Relaxed structures: Pm-3m TiRu(100) on P42/nmc ZrO2(001)

5 cells of TiRu(100) on 4 of ZrO2(001), with [02-1] along [100]; the film is strained by +5.0% and +5.0% in the plane and −1.5% along its normal. The learned potential PET-MAD placed the film on the substrate, for up to three pairs of terminations. DFT then relaxed up to 6 Å on each side of the interface, with the rest of the substrate held and the rest of the film rigid, and the same atoms of each slab alone.

The interface (56 O, 20 Ru, 20 Ti and 28 Zr atoms), relaxed in r2SCAN+rVV10:
124
Lattice="7.1917 0 0 0 7.1917 0 0 0 43.2" pbc="T T F"
O 1.779 0.008 6.803
O 5.375 0.008 6.803
O 1.779 3.603 6.803
O 5.375 3.603 6.803
Zr 1.781 1.804 7.75
Zr 5.377 1.804 7.75
Zr 1.781 5.4 7.75
Zr 5.377 5.4 7.75
O 3.58 1.808 8.688
O 7.176 1.808 8.688
O 3.58 5.404 8.688
O 7.176 5.404 8.688
O 1.781 0.009 9.42
O 5.377 0.009 9.42
O 1.781 3.605 9.42
O 5.377 3.605 9.42
Zr 3.577 0.001 10.39
Zr 7.173 0.001 10.39
Zr 3.577 3.597 10.39
Zr 7.173 3.597 10.39
O 3.589 1.799 11.395
O 7.185 1.799 11.395
O 3.589 5.395 11.395
O 7.185 5.395 11.395
O 1.796 0 12
O 5.392 0 12
O 1.796 3.596 12
O 5.392 3.596 12
Zr 1.798 1.798 13.009
Zr 5.394 1.798 13.009
Zr 1.798 5.394 13.009
Zr 5.394 5.394 13.009
O 0 1.798 14.05
O 3.596 1.798 14.05
O 0 5.394 14.05
O 3.596 5.394 14.05
O 1.798 0 14.569
O 5.394 0 14.569
O 1.798 3.596 14.569
O 5.394 3.596 14.569
Zr 0 0 15.61
Zr 3.596 0 15.61
Zr 0 3.596 15.61
Zr 3.596 3.596 15.61
O 0 1.798 16.651
O 3.596 1.798 16.651
O 0 5.394 16.651
O 3.596 5.394 16.651
O 1.798 0 17.169
O 5.394 0 17.169
O 1.798 3.596 17.169
O 5.394 3.596 17.169
Zr 1.798 1.798 18.21
Zr 5.394 1.798 18.21
Zr 1.798 5.394 18.21
Zr 5.394 5.394 18.21
O 3.598 1.738 19.185
O 3.596 5.442 19.205
O 7.18 1.863 19.288
O 0.005 5.323 19.264
O 1.809 3.578 19.737
O 1.713 0.034 19.843
O 5.343 3.624 19.829
O 5.436 7.175 19.775
Zr 0.036 3.616 20.735
Zr 3.627 7.188 20.729
Zr 3.557 3.631 20.831
Zr 7.161 0.057 20.961
O 3.528 1.768 21.685
O 3.116 5.466 21.666
O 6.782 1.927 21.922
O 7.076 5.339 21.92
O 1.644 3.518 22.402
O 5.195 7.071 22.451
O 1.35 0.164 22.614
O 4.887 3.716 22.564
Zr 4.841 1.791 23.323
Zr 1.813 5.413 23.308
Zr 1.042 1.986 23.619
Zr 5.593 5.307 23.582
O 2.971 1.607 24.289
O 3.677 5.676 24.286
O 6.43 1.248 24.599
O 0.204 5.893 24.614
Ti 5.827 2.635 26.086
Ti 0.811 4.524 26.055
Ti 6.921 7.18 26.066
Ti 2.84 1.542 26.184
Ti 3.813 5.647 26.184
Ru 0.538 2.138 27.525
Ru 6.107 5.016 27.528
Ru 4.776 0.68 27.569
Ru 3.331 3.575 27.561
Ru 1.875 6.473 27.568
Ti 2.608 1.408 29.142
Ti 5.47 2.851 29.101
Ti 1.178 4.299 29.091
Ti 4.041 5.737 29.141
Ti 6.921 7.17 29.106
Ru 4.767 0.694 30.55
Ru 0.45 2.135 30.529
Ru 3.323 3.575 30.545
Ru 6.199 5.012 30.53
Ru 1.879 6.454 30.549
Ti 2.602 1.415 32.108
Ti 5.479 2.854 32.108
Ti 1.164 4.292 32.108
Ti 4.041 5.73 32.108
Ti 6.917 7.169 32.108
Ru 4.765 0.697 33.535
Ru 0.45 2.135 33.535
Ru 3.327 3.573 33.535
Ru 6.203 5.012 33.535
Ru 1.888 6.45 33.535
Ti 2.605 1.412 35.189
Ti 5.482 2.851 35.189
Ti 1.167 4.289 35.189
Ti 4.044 5.727 35.189
Ti 6.92 7.166 35.189
Ru 4.767 0.695 36.336
Ru 0.452 2.133 36.336
Ru 3.329 3.572 36.336
Ru 6.205 5.01 36.336
Ru 1.89 6.448 36.336

The strained slab of Pm-3m TiRu(100) alone (20 Ru and 20 Ti atoms), relaxed in r2SCAN+rVV10:
40
Lattice="7.1917 0 0 0 7.1917 0 0 0 24" pbc="T T F"
Ti 2.578 1.397 6.968
Ti 5.455 2.835 6.968
Ti 1.14 4.273 6.968
Ti 4.017 5.712 6.968
Ti 6.893 7.15 6.968
Ru 4.736 0.677 8.224
Ru 0.421 2.116 8.224
Ru 3.297 3.554 8.224
Ru 6.174 4.992 8.224
Ru 1.859 6.431 8.224
Ti 2.578 1.397 9.857
Ti 5.455 2.835 9.857
Ti 1.14 4.274 9.857
Ti 4.016 5.712 9.857
Ti 6.893 7.15 9.857
Ru 4.736 0.678 11.248
Ru 0.421 2.116 11.248
Ru 3.297 3.554 11.248
Ru 6.174 4.993 11.248
Ru 1.859 6.431 11.248
Ti 2.577 1.397 12.82
Ti 5.454 2.835 12.82
Ti 1.138 4.274 12.82
Ti 4.015 5.712 12.82
Ti 6.892 7.15 12.82
Ru 4.739 0.678 14.247
Ru 0.424 2.117 14.247
Ru 3.301 3.555 14.247
Ru 6.178 4.993 14.247
Ru 1.863 6.432 14.247
Ti 2.58 1.394 15.9
Ti 5.456 2.832 15.9
Ti 1.141 4.27 15.9
Ti 4.018 5.709 15.9
Ti 6.895 7.147 15.9
Ru 4.742 0.676 17.048
Ru 0.426 2.115 17.048
Ru 3.303 3.553 17.048
Ru 6.18 4.991 17.048
Ru 1.865 6.43 17.048

The interface (56 O, 20 Ru, 20 Ti and 28 Zr atoms), relaxed in r2SCAN+rVV10:
124
Lattice="7.1917 0 0 0 7.1917 0 0 0 43.2" pbc="T T F"
O 1.779 0.008 6.807
O 5.375 0.008 6.807
O 1.779 3.603 6.807
O 5.375 3.603 6.807
Zr 1.781 1.804 7.755
Zr 5.377 1.804 7.755
Zr 1.781 5.4 7.755
Zr 5.377 5.4 7.755
O 3.58 1.808 8.692
O 7.176 1.808 8.692
O 3.58 5.404 8.692
O 7.176 5.404 8.692
O 1.781 0.009 9.424
O 5.377 0.009 9.424
O 1.781 3.605 9.424
O 5.377 3.605 9.424
Zr 3.577 0.001 10.395
Zr 7.173 0.001 10.395
Zr 3.577 3.597 10.395
Zr 7.173 3.597 10.395
O 3.589 1.799 11.4
O 7.185 1.799 11.4
O 3.589 5.395 11.4
O 7.185 5.395 11.4
O 1.796 0 12.005
O 5.392 0 12.005
O 1.796 3.596 12.005
O 5.392 3.596 12.005
Zr 1.798 1.798 13.014
Zr 5.394 1.798 13.014
Zr 1.798 5.394 13.014
Zr 5.394 5.394 13.014
O 0 1.798 14.055
O 3.596 1.798 14.055
O 0 5.394 14.055
O 3.596 5.394 14.055
O 1.798 0 14.574
O 5.394 0 14.574
O 1.798 3.596 14.574
O 5.394 3.596 14.574
Zr 0 0 15.615
Zr 3.596 0 15.615
Zr 0 3.596 15.615
Zr 3.596 3.596 15.615
O 0 1.798 16.656
O 3.596 1.798 16.656
O 0 5.394 16.656
O 3.596 5.394 16.656
O 1.798 0 17.174
O 5.394 0 17.174
O 1.798 3.596 17.174
O 5.394 3.596 17.174
Zr 1.798 1.798 18.215
Zr 5.394 1.798 18.215
Zr 1.798 5.394 18.215
Zr 5.394 5.394 18.215
O 3.603 1.753 19.247
O 7.189 1.842 19.216
O 0.001 5.356 19.195
O 3.582 5.45 19.266
O 1.821 3.59 19.785
O 5.33 3.639 19.848
O 5.409 7.18 19.799
O 1.76 0.04 19.855
Zr 0.017 3.613 20.744
Zr 3.626 0.032 20.785
Zr 7.176 0.051 20.855
Zr 3.56 3.651 20.922
O 6.778 1.87 21.707
O 7.133 5.39 21.709
O 3.424 1.769 21.864
O 3.31 5.503 21.88
O 1.644 3.552 22.464
O 4.977 3.703 22.617
O 5.212 7.168 22.559
O 1.389 0.095 22.651
Zr 5.434 1.849 23.415
Zr 1.265 5.384 23.411
Zr 1.907 1.824 23.553
Zr 4.781 5.472 23.612
O 0.038 2.18 24.224
O 6.668 5.131 24.235
O 3.699 1.952 24.54
O 2.968 5.188 24.545
Ru 3.34 3.575 26.143
Ru 4.623 0.846 26.172
Ru 0.401 2.175 26.224
Ru 6.288 5.026 26.233
Ru 2.067 6.316 26.195
Ti 2.499 1.387 27.438
Ti 4.18 5.785 27.441
Ti 6.939 7.191 27.379
Ti 5.482 2.92 27.467
Ti 1.205 4.256 27.476
Ru 4.797 0.699 29.052
Ru 0.459 2.144 29.084
Ru 3.34 3.586 29.056
Ru 6.22 5.029 29.086
Ru 1.882 6.477 29.058
Ti 6.933 7.183 30.441
Ti 2.621 1.428 30.453
Ti 5.492 2.865 30.468
Ti 1.182 4.309 30.471
Ti 4.054 5.744 30.453
Ru 4.775 0.71 32.029
Ru 0.46 2.148 32.029
Ru 3.337 3.587 32.029
Ru 6.213 5.025 32.029
Ru 1.899 6.463 32.029
Ti 2.617 1.432 33.461
Ti 5.494 2.871 33.461
Ti 1.179 4.309 33.461
Ti 4.056 5.747 33.461
Ti 6.932 7.186 33.461
Ru 4.774 0.704 35.089
Ru 0.459 2.142 35.089
Ru 3.336 3.58 35.089
Ru 6.213 5.019 35.089
Ru 1.897 6.457 35.089
Ti 2.617 1.426 36.323
Ti 5.493 2.865 36.323
Ti 1.178 4.303 36.323
Ti 4.055 5.741 36.323
Ti 6.932 7.179 36.323

The strained slab of Pm-3m TiRu(100) alone (20 Ru and 20 Ti atoms), relaxed in r2SCAN+rVV10:
40
Lattice="7.1917 0 0 0 7.1917 0 0 0 24" pbc="T T F"
Ru 4.758 0.719 6.989
Ru 0.443 2.158 6.989
Ru 3.32 3.597 6.989
Ru 6.197 5.035 6.989
Ru 1.882 6.473 6.989
Ti 6.915 0.001 8.156
Ti 2.6 1.439 8.156
Ti 5.477 2.877 8.156
Ti 1.161 4.316 8.156
Ti 4.038 5.754 8.156
Ru 4.758 0.72 9.799
Ru 0.442 2.159 9.799
Ru 3.319 3.597 9.799
Ru 6.196 5.035 9.799
Ru 1.881 6.474 9.799
Ti 6.915 0.001 11.184
Ti 2.6 1.439 11.184
Ti 5.476 2.877 11.183
Ti 1.161 4.316 11.184
Ti 4.038 5.754 11.184
Ru 4.758 0.72 12.751
Ru 0.442 2.159 12.751
Ru 3.319 3.597 12.751
Ru 6.196 5.035 12.751
Ru 1.881 6.473 12.751
Ti 6.915 0.004 14.183
Ti 2.6 1.442 14.183
Ti 5.476 2.881 14.183
Ti 1.161 4.319 14.183
Ti 4.038 5.757 14.183
Ru 4.756 0.714 15.811
Ru 0.441 2.152 15.811
Ru 3.318 3.591 15.811
Ru 6.195 5.029 15.811
Ru 1.88 6.467 15.811
Ti 2.599 1.436 17.045
Ti 5.476 2.874 17.045
Ti 1.161 4.313 17.045
Ti 4.037 5.751 17.045
Ti 6.914 7.189 17.045
